Relaxed crystal structures

YTiO3I (C2/m), relaxed in r2SCAN:
{"group": "C2/m", "cell": {"a": 9.545, "b": 3.945, "c": 12.878, "beta": 102.37}, "sites": [["Y", "4i", 0.2432, 0, 0.2777], ["Ti", "4i", 0.373, 0, 0.5519], ["O", "4i", 0.1708, 0, 0.4515], ["O", "4i", 0.3257, 0, 0.6839], ["O", "4i", 0.4314, 0, 0.406], ["I", "4i", 0.1, 0, 0.8588]]}
